Relaxed point defects in Y2IrO6 (P21/c)

Each is one defect in a periodic cell, named by the atoms that it adds and removes. Nearby atoms may have rearranged, and its site needn't be the most stable one. Unless it was free, the lattice is the bulk crystal's, which may come from another functional.

One O vacancy (Ir8O47Y16, net moment 2.6 μB), relaxed in r2SCAN:
71
Lattice="-10.608 0 0.087 6.0852 -5.8235 7.5426 6.0852 5.8235 7.5426" pbc="T T T"
Y -2.746 -0.548 1.815
O -0.711 0.268 1.762
O -5.889 0.362 1.807
Y -7.94 -0.529 1.857
O -3.135 1.318 3.087
O 2.209 1.225 3.2
O -3.893 -1.91 3.418
O 1.436 -1.891 3.393
Ir -2.276 -2.895 3.825
Ir -7.545 -2.862 3.86
O -5.952 2.025 4.127
O -0.656 1.907 4.265
O -6.668 -1.234 4.384
O -1.456 -1.301 4.537
O 2.378 2.644 5.439
O -2.979 -3.34 5.546
Y 3.27 0.548 5.533
O -3.009 2.459 5.522
Y -4.959 3.571 5.479
O 2.484 -3.18 5.576
Y -5.066 -2.399 5.726
Y 0.368 -2.378 5.662
Y 0.32 3.445 5.686
O 1.251 -0.319 5.767
Y -1.83 0.57 5.896
O -3.648 -0.76 6.437
O 5.026 1.697 6.665
O 5.189 -4.215 6.915
O -0.095 -4.174 6.982
O 4.332 -0.825 7.02
O -0.103 1.659 7.034
O 4.445 4.843 7.032
O -0.902 4.886 7.202
O -0.859 -0.936 7.295
Ir 5.948 0.333 7.432
Ir 6.053 5.803 7.521
Ir 0.78 0.026 7.594
O 2.4 -4.866 7.901
O 2.39 1.01 7.919
O -2.975 -4.83 8.089
O 1.64 -1.616 8.119
O -2.873 1.067 8.116
O 1.594 4.184 8.137
O -3.681 4.215 8.248
O 5.61 0.262 9.24
Y 3.43 -0.561 9.276
O 0.267 0.38 9.415
Y 1.159 -3.424 9.464
O -0.899 -2.522 9.524
Y -1.776 -0.374 9.549
Y 1.203 2.408 9.536
O 4.528 -2.513 9.562
Y 6.562 2.42 9.562
O -0.892 3.248 9.599
O 4.474 3.315 9.605
Y 6.413 -3.695 9.727
O 7.459 -1.927 10.679
O 3.038 1.296 10.656
O 8.267 1.312 10.818
O 2.196 -1.91 10.859
Ir -1.512 -2.857 11.29
Ir 3.793 -2.923 11.32
O -0.704 -1.174 11.847
O 0.148 1.962 11.771
O 5.451 1.963 11.76
O 4.646 -1.342 12.02
Y 9.454 0.549 13.225
O 7.397 -0.352 13.293
Y 4.229 0.529 13.265
O 2.196 -0.342 13.379
Ir 6.841 0.011 15.095
